Relaxed surfaces of Li2Ni7Co12 (P3m1)

Miller indices refer to the conventional cell with roughly a = 2.5 Å, c = 42.9 Å. A slab's termination, or an adsorbate's site, needn't be the most stable one. Unless it was free, the lattice is the bulk crystal's, which may come from another functional.

A (0001) slab (12 Co, 2 Li and 7 Ni atoms, net moment 25.7 μB), relaxed in r2SCAN with the first 15 atoms held:
21
Lattice="2.4795 0 0 -1.2397 2.1473 0 0 0 54.2908" pbc="T T F"
Co 0 0 13.089
Ni 0 1.432 15.118
Co 0 0 17.148
Co 0 1.432 19.102
Ni 0 0 21.131
Co 0 1.432 23.161
Co 0 0 25.115
Ni 0 1.432 27.144
Co 0 0 29.174
Co 0 1.432 31.127
Ni 0 0 33.157
Co 0 1.432 35.186
Co 0 0 37.14
Ni 0 1.432 39.171
Co 0 0 41.198
Li 1.24 0.716 7.102
Ni 0 0 9.117
Co 0 1.432 11.14
Co 0 1.432 43.151
Ni 0 0 45.17
Li 0 1.432 47.187

A (10-12) slab (60 Co, 10 Li and 35 Ni atoms, net moment 135.1 μB), relaxed in r2SCAN with the first 46 atoms held:
105
Lattice="2.4795 0 0 0 43.0698 0 0 0 26.7109" pbc="T T F"
Co 1.24 37.176 11.135
Co 1.24 23.126 11.165
Ni 0 2.966 11.303
Co 0 17.072 11.278
Li 1.24 41.266 11.544
Ni 1.24 27.089 11.563
Co 0 6.908 11.698
Ni 0 21.035 11.675
Co 1.24 31.053 11.96
Co 0 10.946 12.103
Co 0 24.998 12.072
Co 1.24 4.896 12.216
Co 1.24 35.091 12.364
Li 0 0.736 12.518
Ni 0 14.91 12.5
Co 0 29.037 12.477
Ni 1.24 8.855 12.613
Ni 1.24 39.031 12.759
Co 0 18.873 12.897
Ni 0 33.002 12.874
Co 1.24 12.819 13.01
Co 0 22.912 13.302
Co 0 36.962 13.271
Ni 1.24 2.752 13.44
Co 1.24 16.858 13.415
Ni 0 26.875 13.699
Li 0 41.052 13.681
Co 1.24 6.693 13.835
Ni 1.24 20.821 13.812
Co 0 30.839 14.096
Co 1.24 10.732 14.239
Co 1.24 24.784 14.209
Co 0 4.682 14.352
Co 0 34.877 14.501
Ni 1.24 14.696 14.637
Co 1.24 28.823 14.614
Li 1.24 0.522 14.655
Ni 0 8.641 14.749
Ni 0 38.817 14.896
Co 1.24 18.659 15.034
Ni 1.24 32.788 15.011
Co 0 12.605 15.146
Co 1.24 22.698 15.439
Co 1.24 36.748 15.408
Ni 0 2.538 15.576
Co 0 16.644 15.551
Ni 0 3.58 7.184
Co 0 7.415 7.536
Li 0 1.186 7.601
Co 0 11.364 7.916
Co 1.24 5.41 7.962
Ni 1.24 9.321 8.36
Ni 0 15.335 8.363
Co 1.24 13.272 8.738
Co 0 19.322 8.719
Li 0 41.057 8.978
Ni 1.24 3.108 9.145
Co 1.24 17.281 9.141
Co 0 23.302 9.121
Ni 1.24 21.25 9.54
Ni 0 27.293 9.524
Co 1.24 7.145 9.585
Co 1.24 25.223 9.928
Co 0 31.281 9.919
Co 1.24 11.178 9.964
Li 1.24 0.825 10.083
Co 0 5.095 10.066
Co 1.24 29.241 10.331
Co 0 35.253 10.32
Ni 1.24 15.123 10.409
Ni 0 9.087 10.491
Ni 1.24 33.206 10.741
Ni 0 39.18 10.719
Co 1.24 19.088 10.757
Co 0 13.035 10.876
Ni 1.24 26.654 15.827
Ni 0 20.611 15.903
Co 0 6.462 15.986
Co 1.24 30.606 16.231
Li 1.24 40.94 16.163
Co 0 24.564 16.349
Co 1.24 4.406 16.417
Co 0 10.504 16.386
Co 1.24 34.642 16.626
Ni 1.24 8.425 16.778
Ni 0 14.481 16.771
Co 0 28.593 16.753
Ni 1.24 38.619 17.048
Ni 0 32.552 17.098
Co 1.24 12.427 17.189
Co 0 18.452 17.171
Li 0 0.78 17.286
Co 0 36.481 17.525
Co 1.24 16.41 17.59
Co 0 22.468 17.575
Ni 1.24 20.402 17.947
Ni 0 26.434 17.967
Co 1.24 24.383 18.393
Co 0 30.392 18.369
Li 0 40.617 18.684
Co 1.24 28.356 18.794
Co 0 34.39 18.759
Ni 1.24 32.333 19.145
Ni 0 38.247 19.098
Co 1.24 36.27 19.607

A (10-13) slab (60 Co, 10 Li and 35 Ni atoms, net moment 134.8 μB), relaxed in r2SCAN with the first 49 atoms held:
105
Lattice="2.4795 0 0 1.2397 43.3366 0 0 0 27.1267" pbc="T T F"
Li 2.479 0.448 11.188
Ni 2.479 39.003 11.194
Co 2.479 10.666 11.277
Ni 2.479 20.764 11.347
Ni 1.24 26.816 11.533
Co 1.24 36.912 11.603
Ni 1.24 8.552 11.683
Ni 2.479 14.605 11.869
Co 2.479 24.703 11.939
Co 1.24 30.756 12.125
Ni 1.24 2.416 12.208
Li 1.24 40.976 12.214
Co 1.24 12.492 12.275
Co 2.479 18.544 12.461
Co 2.479 28.717 12.543
Co 1.24 34.768 12.728
Co 1.24 6.333 12.797
Co 1.24 16.506 12.879
Co 2.479 22.558 13.064
Ni 2.479 32.657 13.135
Co 2.479 4.299 13.215
Li 1.24 0.128 13.312
Ni 1.24 38.684 13.317
Co 1.24 10.347 13.4
Ni 1.24 20.445 13.471
Ni 2.479 26.497 13.657
Co 2.479 36.592 13.726
Ni 2.479 8.233 13.806
Ni 1.24 14.286 13.992
Co 1.24 24.383 14.063
Co 2.479 30.436 14.249
Ni 2.479 2.097 14.332
Li 2.479 40.657 14.337
Co 2.479 12.173 14.399
Co 1.24 18.225 14.585
Co 1.24 28.397 14.666
Co 2.479 6.014 14.92
Co 2.479 34.449 14.852
Co 2.479 16.187 15.002
Co 1.24 22.239 15.188
Co 1.24 3.98 15.338
Ni 1.24 32.338 15.258
Ni 2.479 38.365 15.44
Li 1.24 43.146 15.435
Co 2.479 10.027 15.524
Ni 2.479 20.125 15.594
Ni 1.24 26.178 15.78
Co 1.24 36.273 15.85
Ni 1.24 7.914 15.93
Co 2.479 11.262 7.098
Ni 1.24 9.222 7.529
Ni 2.479 15.219 7.761
Co 1.24 13.135 8.03
Ni 1.24 3.199 8.125
Co 2.479 19.196 8.309
Li 1.24 0.788 8.646
Co 1.24 7.025 8.596
Co 1.24 17.134 8.628
Co 2.479 23.154 8.904
Co 2.479 5 8.976
Co 1.24 10.994 9.141
Ni 1.24 21.083 9.224
Ni 2.479 27.121 9.507
Ni 2.479 8.869 9.593
Li 2.479 41.021 9.657
Ni 1.24 14.915 9.791
Co 1.24 25.034 9.806
Ni 2.479 2.667 10.076
Co 2.479 31.085 10.099
Co 2.479 12.807 10.154
Co 1.24 18.865 10.332
Co 1.24 29.027 10.409
Co 2.479 6.656 10.683
Co 2.479 35.032 10.693
Co 2.479 16.829 10.754
Co 1.24 22.881 10.936
Ni 1.24 32.967 11.014
Co 1.24 4.61 11.075
Ni 2.479 13.968 16.113
Co 2.479 24.058 16.19
Ni 1.24 1.799 16.397
Co 1.24 11.898 16.432
Co 1.24 30.101 16.37
Co 2.479 17.913 16.718
Co 2.479 28.066 16.795
Li 1.24 40.43 16.813
Co 1.24 5.701 16.968
Co 1.24 15.853 17.027
Co 1.24 34.111 16.964
Co 2.479 21.904 17.32
Ni 2.479 32.002 17.331
Co 2.479 3.604 17.384
Ni 1.24 19.817 17.621
Ni 1.24 38.065 17.581
Ni 2.479 25.849 17.902
Co 2.479 35.906 17.951
Li 2.479 43.324 18.06
Co 1.24 23.78 18.223
Co 2.479 29.784 18.495
Co 1.24 27.729 18.821
Co 2.479 33.758 19.081
Li 2.479 39.981 19.318
Ni 1.24 31.685 19.365
Ni 2.479 37.594 19.609
Co 1.24 35.593 20.02

A (01-13) slab (60 Co, 10 Li and 35 Ni atoms, net moment 134.2 μB), relaxed in r2SCAN with the first 43 atoms held:
105
Lattice="2.4795 0 0 -1.2397 43.3366 0 0 0 25.9429" pbc="T T F"
Li 1.24 1.192 10.798
Co 1.24 19.502 10.941
Ni 1.24 9.403 11.011
Co 1.24 37.763 11.091
Ni 0 3.373 11.194
Ni 0 21.615 11.347
Co 0 31.713 11.277
Ni 1.24 15.563 11.533
Co 1.24 5.469 11.603
Ni 1.24 33.827 11.683
Co 0 17.676 11.939
Ni 0 27.774 11.869
Co 1.24 11.623 12.125
Ni 1.24 39.961 12.208
Co 1.24 29.887 12.275
Co 0 13.662 12.543
Co 0 23.835 12.461
Li 0 42.147 12.604
Co 1.24 7.61 12.729
Co 1.24 36.045 12.797
Li 0 1.512 12.921
Co 1.24 25.873 12.879
Ni 0 9.722 13.135
Co 0 19.821 13.064
Co 0 38.082 13.215
Ni 1.24 3.693 13.317
Co 1.24 32.032 13.4
Ni 1.24 21.934 13.471
Co 0 5.788 13.726
Ni 0 15.882 13.657
Ni 0 34.146 13.806
Ni 1.24 28.093 13.992
Co 1.24 17.996 14.063
Co 0 11.942 14.249
Ni 0 40.28 14.332
Co 0 30.206 14.399
Co 1.24 24.154 14.584
Co 1.24 13.981 14.666
Li 1.24 42.466 14.727
Co 0 7.929 14.852
Co 0 36.364 14.921
Li 1.24 1.831 15.045
Co 0 26.192 15.002
Co 0 31.133 7.099
Li 0 41.349 7.233
Ni 1.24 33.175 7.531
Ni 0 27.168 7.763
Co 1.24 29.255 8.028
Li 0 1.146 8.068
Ni 1.24 39.367 8.245
Co 0 23.186 8.309
Co 1.24 7.058 8.542
Co 1.24 25.249 8.627
Co 1.24 35.379 8.592
Co 0 19.226 8.908
Co 0 37.444 8.941
Ni 0 9.094 8.961
Co 1.24 31.396 9.141
Ni 1.24 3.157 9.201
Ni 1.24 21.298 9.224
Co 0 5.18 9.452
Ni 0 15.257 9.51
Ni 0 33.523 9.592
Co 1.24 17.347 9.808
Ni 1.24 27.468 9.791
Li 1.24 41.834 9.848
Co 0 11.276 10.05
Co 0 29.576 10.152
Ni 0 39.662 10.193
Co 1.24 23.516 10.332
Co 1.24 13.347 10.401
Co 0 7.288 10.59
Co 0 35.736 10.668
Co 0 25.552 10.753
Ni 1.24 10.04 15.244
Co 1.24 20.131 15.192
Co 1.24 38.35 15.33
Ni 0 4.001 15.421
Ni 0 22.241 15.548
Co 0 32.368 15.535
Co 1.24 6.146 15.826
Ni 1.24 16.194 15.775
Ni 1.24 34.459 15.894
Ni 0 28.411 16.115
Co 0 18.307 16.192
Co 1.24 12.245 16.354
Co 1.24 30.486 16.429
Ni 1.24 40.529 16.382
Co 0 24.461 16.709
Co 0 14.285 16.783
Co 1.24 8.274 16.988
Co 1.24 26.522 17.026
Co 1.24 36.644 16.977
Ni 0 10.355 17.339
Co 0 20.459 17.313
Ni 1.24 4.39 17.436
Co 0 38.729 17.369
Li 0 42.437 17.463
Li 0 2.205 17.648
Ni 1.24 22.546 17.576
Co 0 6.398 17.891
Ni 0 16.503 17.897
Co 1.24 18.577 18.222
Co 0 12.533 18.405
Co 1.24 14.602 18.812

A (10-14) slab (60 Co, 10 Li and 35 Ni atoms, net moment 134.5 μB), relaxed in r2SCAN with the first 44 atoms held:
105
Lattice="2.4795 0 0 0 43.7074 0 0 0 26.7282" pbc="T T F"
Co 0 10.364 11.241
Co 1.24 28.754 11.277
Ni 1.24 8.233 11.544
Co 1.24 22.578 11.499
Li 0 41.015 11.544
Ni 1.24 2.079 11.77
Ni 0 20.447 11.802
Co 0 34.79 11.756
Ni 0 14.27 12.024
Ni 1.24 32.661 12.06
Co 1.24 12.14 12.327
Ni 1.24 26.483 12.281
Co 1.24 5.963 12.549
Ni 0 38.672 12.534
Co 0 24.352 12.584
Co 0 18.176 12.806
Co 1.24 36.563 12.842
Li 1.24 43.448 12.762
Co 0 3.911 12.867
Co 1.24 16.12 13.124
Co 1.24 30.389 13.064
Co 1.24 9.942 13.346
Co 0 28.332 13.382
Ni 0 7.811 13.649
Co 0 22.156 13.604
Li 1.24 40.593 13.649
Ni 0 1.657 13.876
Ni 1.24 20.025 13.907
Co 1.24 34.368 13.862
Ni 1.24 13.848 14.129
Ni 0 32.239 14.165
Co 0 11.718 14.432
Ni 0 26.061 14.387
Ni 1.24 38.25 14.64
Co 0 5.541 14.654
Co 1.24 23.93 14.69
Co 1.24 17.754 14.912
Co 0 36.141 14.947
Li 0 43.026 14.867
Co 1.24 3.489 14.973
Co 0 15.698 15.23
Co 0 29.967 15.17
Co 0 9.52 15.452
Co 1.24 27.91 15.487
Co 0 11.166 7.096
Ni 1.24 9.107 7.427
Ni 1.24 3.08 7.72
Li 1.24 0.659 7.914
Ni 0 15.085 7.95
Co 1.24 12.99 8.118
Co 1.24 6.867 8.387
Co 0 4.829 8.665
Co 0 19.029 8.69
Co 1.24 16.955 8.909
Li 1.24 41.03 8.973
Co 1.24 10.798 9.124
Ni 0 8.655 9.473
Co 0 22.955 9.483
Ni 0 2.424 9.631
Ni 1.24 20.869 9.697
Co 1.24 35.128 9.721
Ni 1.24 14.682 9.963
Ni 0 33.076 10.029
Co 0 12.559 10.224
Li 0 0.065 10.347
Ni 0 26.894 10.279
Co 0 6.387 10.455
Co 1.24 24.788 10.471
Ni 1.24 39.006 10.521
Co 1.24 4.315 10.736
Co 1.24 18.6 10.695
Co 0 36.964 10.724
Co 0 16.546 11.018
Co 0 30.837 11.01
Ni 1.24 7.399 15.715
Co 1.24 21.742 15.713
Ni 1.24 1.262 15.926
Ni 0 19.617 15.967
Co 0 33.922 15.965
Li 0 40.248 16.109
Ni 0 13.43 16.233
Ni 1.24 31.805 16.256
Co 1.24 11.347 16.45
Ni 1.24 25.644 16.487
Co 1.24 5.135 16.678
Co 0 23.514 16.802
Ni 0 37.845 16.761
Co 0 3.019 16.998
Co 0 17.344 17.019
Co 1.24 35.672 17.031
Co 1.24 15.271 17.236
Co 1.24 29.553 17.259
Li 1.24 43.077 17.497
Co 0 27.498 17.588
Co 0 21.309 17.817
Ni 1.24 19.213 17.979
Co 1.24 33.474 18.071
Ni 0 31.386 18.335
Ni 0 25.229 18.592
Li 1.24 39.684 18.59
Co 1.24 23.142 18.817
Ni 1.24 37.287 18.764
Co 0 35.27 19.083
Co 0 29.164 19.296
Co 1.24 27.081 19.599

A (01-14) slab (60 Co, 10 Li and 35 Ni atoms, net moment 134.4 μB), relaxed in r2SCAN with the first 45 atoms held:
105
Lattice="2.4795 0 0 0 43.7074 0 0 0 25.9305" pbc="T T F"
Co 0 5.036 10.736
Co 1.24 37.689 10.762
Co 0 11.208 10.959
Co 0 25.478 11.019
Co 0 31.655 11.241
Co 1.24 13.265 11.277
Co 1.24 19.442 11.499
Ni 1.24 33.786 11.544
Co 0 7.229 11.756
Ni 0 21.572 11.802
Ni 1.24 39.938 11.771
Ni 0 27.749 12.024
Ni 1.24 9.359 12.06
Li 0 42.141 12.059
Li 1.24 1.147 12.245
Ni 1.24 15.536 12.281
Co 1.24 29.88 12.327
Ni 0 3.345 12.535
Co 1.24 36.056 12.549
Co 0 17.667 12.584
Co 1.24 5.458 12.841
Co 0 23.844 12.806
Co 0 38.111 12.867
Co 1.24 11.63 13.064
Co 1.24 25.9 13.124
Co 1.24 32.077 13.346
Co 0 13.687 13.382
Co 0 19.864 13.604
Ni 0 34.208 13.649
Co 1.24 7.651 13.862
Ni 1.24 21.994 13.907
Ni 0 40.36 13.876
Ni 1.24 28.171 14.129
Ni 0 9.781 14.165
Li 1.24 42.563 14.165
Li 0 1.569 14.351
Ni 0 15.958 14.387
Co 0 30.301 14.432
Ni 1.24 3.767 14.64
Co 1.24 18.089 14.69
Co 0 36.478 14.654
Co 0 5.88 14.947
Co 1.24 24.266 14.912
Co 1.24 38.533 14.972
Co 0 12.052 15.17
Li 0 41.103 6.69
Co 0 30.873 7.096
Li 1.24 0.67 7.208
Ni 1.24 32.935 7.428
Co 0 6.486 7.611
Ni 1.24 39.173 7.834
Ni 1.24 8.539 7.94
Ni 0 26.945 7.952
Co 1.24 29.044 8.115
Ni 0 2.646 8.438
Co 1.24 35.187 8.381
Co 1.24 4.66 8.62
Co 0 37.278 8.623
Co 0 22.996 8.692
Co 1.24 10.754 8.906
Co 1.24 25.072 8.91
Co 1.24 31.236 9.123
Co 0 12.924 9.24
Li 1.24 41.653 9.281
Co 0 19.069 9.483
Ni 0 33.383 9.469
Co 1.24 6.818 9.646
Ni 1.24 21.155 9.696
Li 0 0.668 9.824
Ni 0 39.533 9.775
Ni 0 8.957 9.983
Ni 1.24 27.344 9.963
Ni 0 15.127 10.215
Co 0 29.467 10.22
Co 0 35.644 10.434
Ni 1.24 2.906 10.464
Co 1.24 17.232 10.47
Co 1.24 23.423 10.696
Co 0 26.321 15.235
Co 1.24 14.106 15.507
Co 0 32.521 15.462
Co 1.24 20.28 15.709
Ni 1.24 34.63 15.717
Ni 1.24 40.74 15.916
Co 0 8.086 15.977
Ni 0 22.402 15.968
Ni 1.24 10.194 16.233
Ni 0 28.592 16.234
Co 1.24 30.681 16.445
Ni 1.24 16.371 16.467
Ni 0 4.228 16.645
Co 1.24 36.888 16.681
Co 0 18.516 16.807
Li 1.24 2.052 16.944
Li 0 42.685 16.92
Co 1.24 6.263 16.987
Co 0 24.675 17.021
Co 0 38.994 16.994
Co 1.24 12.4 17.209
Co 1.24 26.75 17.239
Co 0 14.578 17.552
Co 0 20.708 17.817
Ni 1.24 22.803 17.98
Ni 0 16.817 18.509
Co 1.24 18.878 18.834

A (10-15) slab (60 Co, 10 Li and 35 Ni atoms, net moment 134.5 μB), relaxed in r2SCAN with the first 48 atoms held:
105
Lattice="2.4795 0 0 1.2397 44.1795 0 0 0 26.4831" pbc="T T F"
Co 1.24 18.295 11.049
Ni 2.479 32.799 10.993
Co 1.24 24.475 11.122
Co 2.479 10.045 11.196
Ni 1.24 1.744 11.33
Co 2.479 16.226 11.269
Ni 1.24 7.902 11.397
Ni 1.24 38.781 11.754
Co 2.479 30.482 11.889
Co 1.24 22.232 12.035
Co 2.479 36.66 11.961
Co 1.24 28.412 12.108
Ni 2.479 13.909 12.164
Ni 2.479 20.089 12.236
Li 2.479 43.54 12.209
Co 1.24 5.586 12.292
Co 1.24 11.766 12.365
Co 2.479 3.521 12.513
Co 2.479 34.418 12.875
Ni 1.24 26.096 13.003
Li 2.479 40.647 12.959
Co 2.479 17.773 13.132
Ni 1.24 32.277 13.076
Co 2.479 23.953 13.204
Co 1.24 9.523 13.279
Ni 2.479 1.222 13.413
Co 1.24 15.704 13.351
Ni 2.479 7.38 13.48
Ni 2.479 38.259 13.837
Co 1.24 29.96 13.971
Co 1.24 36.138 14.043
Co 2.479 21.71 14.118
Ni 1.24 13.387 14.247
Co 2.479 27.89 14.191
Ni 1.24 19.567 14.319
Li 1.24 43.018 14.291
Co 2.479 5.064 14.375
Co 2.479 11.245 14.448
Co 1.24 2.999 14.596
Co 1.24 33.896 14.958
Li 1.24 40.125 15.042
Ni 2.479 25.574 15.086
Co 1.24 17.251 15.215
Ni 2.479 31.755 15.159
Co 1.24 23.431 15.287
Co 2.479 9.001 15.362
Co 2.479 15.182 15.434
Ni 1.24 0.7 15.496
Co 2.479 11.043 7.092
Ni 1.238 2.948 7.323
Ni 1.239 8.971 7.325
Li 1.243 0.533 7.39
Ni 2.479 14.916 8.133
Li 1.241 40.806 8.102
Co 1.239 6.69 8.178
Co 1.239 12.816 8.201
Co 2.478 4.642 8.359
Co 2.484 35.349 8.761
Ni 1.251 33.289 8.983
Co 1.239 10.578 9.1
Co 2.479 18.816 9.064
Ni 2.478 2.191 9.197
Co 1.239 16.736 9.184
Ni 2.479 8.422 9.349
Ni 2.479 39.185 9.747
Co 1.196 31.012 9.844
Co 1.24 37.144 9.85
Li 1.242 44.012 9.808
Co 2.48 22.697 10.037
Co 2.173 28.835 10.028
Ni 1.24 14.416 10.124
Co 2.48 6.109 10.222
Ni 1.24 20.606 10.155
Co 2.479 12.284 10.284
Co 1.239 4.025 10.402
Li 1.24 41.242 10.614
Co 1.242 34.937 10.778
Ni 2.513 26.595 10.952
Ni 1.242 6.868 15.524
Ni 1.233 37.753 15.9
Co 2.488 29.45 16.037
Co 2.477 35.594 16.107
Co 1.243 21.199 16.203
Ni 2.48 12.871 16.329
Co 1.233 27.382 16.285
Co 1.223 4.557 16.379
Co 1.24 10.778 16.446
Ni 2.481 19.066 16.359
Co 2.479 2.424 16.598
Co 2.437 33.346 17.05
Li 1.242 43.264 16.999
Ni 1.271 25.073 17.141
Ni 1.191 31.238 17.219
Co 2.481 16.747 17.301
Co 1.24 14.664 17.418
Co 2.489 22.918 17.377
Li 1.222 39.464 17.834
Ni 2.465 37.185 17.884
Co 1.591 29.005 18.128
Co 1.22 35.13 18.128
Ni 1.243 18.573 18.349
Co 2.486 20.678 18.288
Co 2.543 26.83 18.334
Ni 2.489 24.538 19.158
Co 1.251 22.465 19.385

A (10-16) slab (60 Co, 10 Li and 35 Ni atoms, net moment 134.3 μB), relaxed in r2SCAN with the first 42 atoms held:
105
Lattice="2.4795 0 0 0 44.7499 0 0 0 25.1918" pbc="T T F"
Co 1.24 12.612 10.587
Co 1.24 23.082 10.745
Ni 0 20.932 10.846
Co 0 31.33 10.982
Ni 0 2.03 11.143
Co 1.24 29.252 11.105
Ni 1.24 39.626 11.234
Co 0 37.497 11.342
Co 1.24 10.329 11.395
Ni 0 8.179 11.496
Co 0 18.577 11.633
Co 1.24 16.5 11.756
Ni 1.24 26.896 11.892
Li 0 44.359 11.91
Co 0 24.747 11.993
Co 0 35.216 12.15
Co 0 5.824 12.283
Ni 1.24 33.068 12.252
Co 1.24 3.751 12.407
Ni 1.24 14.144 12.542
Li 0 41.434 12.525
Co 0 11.994 12.643
Co 0 22.464 12.801
Ni 1.24 20.314 12.902
Co 1.24 30.712 13.039
Ni 1.24 1.412 13.199
Co 0 28.634 13.161
Ni 0 39.008 13.291
Co 1.24 36.879 13.398
Co 0 9.711 13.452
Ni 1.24 7.561 13.553
Co 1.24 17.958 13.689
Co 0 15.882 13.812
Ni 0 26.278 13.948
Co 1.24 24.128 14.049
Li 1.24 43.741 13.966
Co 1.24 34.598 14.207
Co 1.24 5.206 14.34
Ni 0 32.45 14.309
Co 0 3.133 14.464
Ni 0 13.526 14.599
Li 1.24 40.816 14.581
Li 0 0.982 7.144
Ni 0 3.41 7.202
Co 1.24 11.516 7.344
Ni 0 9.435 7.479
Co 0 19.782 7.62
Co 1.24 17.672 7.729
Li 0 42.219 7.741
Co 0 36.35 8.091
Co 0 7.117 8.225
Ni 1.24 34.277 8.227
Co 1.24 5.063 8.307
Co 0 13.243 8.522
Ni 1.24 15.358 8.472
Ni 1.24 21.536 8.792
Co 0 23.637 8.773
Ni 1.24 2.579 9.041
Co 1.24 31.979 8.984
Co 0 29.785 9.111
Ni 0 40.132 9.245
Co 0 10.962 9.327
Co 1.24 38.085 9.266
Li 1.24 0.177 9.517
Ni 1.24 8.795 9.474
Co 1.24 19.179 9.582
Co 0 17.095 9.714
Co 1.24 25.376 9.928
Ni 0 27.498 9.873
Co 1.24 35.832 10.083
Co 1.24 6.443 10.239
Ni 0 33.668 10.223
Li 1.24 42.121 10.233
Co 0 4.354 10.322
Ni 0 14.753 10.497
Co 1.24 11.359 14.714
Ni 0 19.71 14.915
Co 1.24 21.85 14.858
Co 0 30.112 15.093
Ni 0 0.827 15.201
Co 1.24 28.023 15.238
Co 0 36.248 15.433
Ni 1.24 38.428 15.354
Co 1.24 9.072 15.521
Ni 0 6.945 15.574
Co 1.24 15.234 15.816
Co 0 17.346 15.756
Ni 1.24 25.673 15.979
Co 0 23.504 16.115
Co 0 4.606 16.317
Ni 1.24 31.843 16.334
Co 0 33.953 16.265
Co 1.24 2.474 16.436
Li 0 43.522 16.545
Ni 1.24 12.891 16.578
Co 0 10.805 16.693
Ni 1.24 19.123 16.878
Co 0 21.226 16.914
Co 1.24 29.555 17.089
Li 0 40.149 17.093
Co 0 27.354 17.226
Ni 0 37.701 17.302
Co 1.24 35.655 17.432
Ni 0 25.034 17.97
Co 1.24 22.951 18.098

A (10-16) slab (60 Co, 10 Li and 35 Ni atoms, net moment 134.6 μB), relaxed in r2SCAN with the first 49 atoms held:
105
Lattice="2.4795 0 0 0 44.7499 0 0 0 26.9956" pbc="T T F"
Co 0 9.711 11.143
Ni 1.24 7.561 11.244
Co 1.24 17.958 11.38
Co 0 15.882 11.503
Ni 0 26.278 11.639
Co 1.24 24.128 11.74
Li 1.24 43.741 11.657
Co 1.24 34.598 11.898
Co 1.24 5.206 12.031
Ni 0 32.45 12
Co 0 3.133 12.155
Ni 0 13.526 12.29
Li 1.24 40.816 12.272
Co 1.24 11.376 12.391
Co 1.24 21.846 12.549
Ni 0 19.696 12.65
Co 0 30.093 12.786
Ni 0 0.794 12.946
Co 1.24 28.016 12.909
Ni 1.24 38.39 13.038
Co 0 36.261 13.145
Co 1.24 9.092 13.199
Ni 0 6.942 13.3
Co 0 17.34 13.436
Co 1.24 15.263 13.559
Ni 1.24 25.66 13.695
Li 0 43.123 13.713
Co 0 23.51 13.797
Co 0 33.979 13.954
Co 0 4.588 14.087
Ni 1.24 31.832 14.056
Co 1.24 2.514 14.211
Ni 1.24 12.908 14.346
Li 0 40.197 14.329
Co 0 10.758 14.447
Co 0 21.227 14.605
Ni 1.24 19.078 14.706
Co 1.24 29.475 14.842
Ni 1.24 0.176 15.003
Co 0 27.398 14.965
Ni 0 37.772 15.094
Co 1.24 35.643 15.202
Co 0 8.474 15.255
Ni 1.24 6.324 15.356
Co 1.24 16.722 15.493
Co 0 14.645 15.616
Ni 0 25.042 15.752
Li 1.24 42.504 15.77
Co 1.24 22.892 15.853
Co 0 10.916 7.091
Ni 1.24 8.837 7.217
Co 1.24 6.525 7.966
Co 0 4.343 8.113
Co 1.24 12.628 8.281
Ni 0 14.727 8.311
Ni 0 2.096 8.936
Co 1.24 10.353 9.075
Ni 0 8.193 9.214
Li 0 44.406 9.188
Co 1.24 16.493 9.445
Co 0 18.575 9.422
Li 0 41.089 9.754
Co 0 35.123 9.904
Co 0 5.853 9.955
Ni 1.24 33.053 10.015
Co 1.24 3.752 10.11
Co 0 11.995 10.338
Ni 1.24 14.131 10.276
Ni 1.24 20.311 10.595
Co 0 22.406 10.574
Co 1.24 30.745 10.784
Ni 1.24 1.36 10.876
Co 0 28.55 10.897
Co 1.24 36.858 11.073
Ni 0 38.911 11.068
Co 1.24 33.336 16.005
Co 1.24 4.044 16.085
Ni 0 31.201 16.097
Co 0 1.841 16.231
Co 1.24 10.197 16.421
Ni 0 12.293 16.401
Ni 0 18.478 16.72
Co 1.24 20.615 16.662
Li 1.24 39.6 16.724
Co 0 28.868 16.895
Co 1.24 26.783 17.042
Ni 0 44.331 16.97
Co 0 34.977 17.232
Ni 1.24 37.162 17.168
Co 1.24 14.031 17.573
Co 0 16.116 17.552
Ni 1.24 24.435 17.782
Co 0 22.266 17.92
Ni 1.24 30.596 18.129
Co 0 32.697 18.06
Li 0 42.14 18.32
Ni 1.24 17.888 18.684
Co 0 19.989 18.718
Co 1.24 28.312 18.893
Co 0 26.113 19.031
Ni 0 36.42 19.111
Li 0 38.822 19.143
Co 1.24 34.384 19.239
Ni 0 23.795 19.774
Co 1.24 21.712 19.904
